Relaxed surfaces of IrO3 (R-3c)

Miller indices refer to the conventional cell with roughly a = 4.8 Å, c = 12.7 Å. A slab's termination, or an adsorbate's site, needn't be the most stable one. Unless it was free, the lattice is the bulk crystal's, which may come from another functional.

A (01-12) slab with O added as an adsorbate (Ir12O37), relaxed in RPBE with the first 26 atoms held:
49
Lattice="4.9498 5.1926 0 -4.9498 5.1926 0 0 0 25.0572" pbc="T T F"
O 1.822 2.953 5.934
O 1.822 8.145 5.934
O -1.527 4.708 7.099
O 3.423 4.708 7.099
O -0.824 2.091 7.153
O -0.824 7.284 7.153
Ir -2.491 3.034 7.573
Ir 2.459 3.034 7.573
Ir -0.063 0.466 7.81
Ir -0.063 5.658 7.81
O -3.363 6.551 8.084
O 1.587 6.551 8.084
O 0.854 4.02 8.187
O 0.854 9.213 8.187
O -1.929 3.159 9.439
O -1.929 8.351 9.439
O -0.794 5.828 9.522
O 4.156 5.828 9.522
O -3.351 4.941 10.735
O 1.598 4.941 10.735
O 0.856 2.359 10.788
O 0.856 7.551 10.788
Ir 0 0.711 11.279
Ir -2.475 3.308 11.279
Ir 2.475 3.308 11.279
Ir 0 5.904 11.279
O -0.856 9.433 11.744
O -0.861 4.259 11.766
O -1.603 6.862 11.816
O 3.321 6.859 11.762
O 0.799 5.982 13.024
O 0.579 0.839 13.085
O 1.905 3.433 13.09
O -3.061 3.479 13.088
O -0.888 2.634 14.299
O 3.327 5.224 14.307
O -1.595 5.245 14.439
O -0.858 7.774 14.386
Ir 0.053 6.123 14.728
Ir -0.046 1.001 14.942
Ir -2.484 3.571 14.965
Ir 2.509 3.583 14.952
O 1.601 1.903 15.354
O -4.112 4.504 15.357
O 0.821 4.502 15.378
O 1.532 7.087 15.42
O -0.756 1.175 16.539
O -1.785 3.622 16.576
O 3.159 3.809 16.568
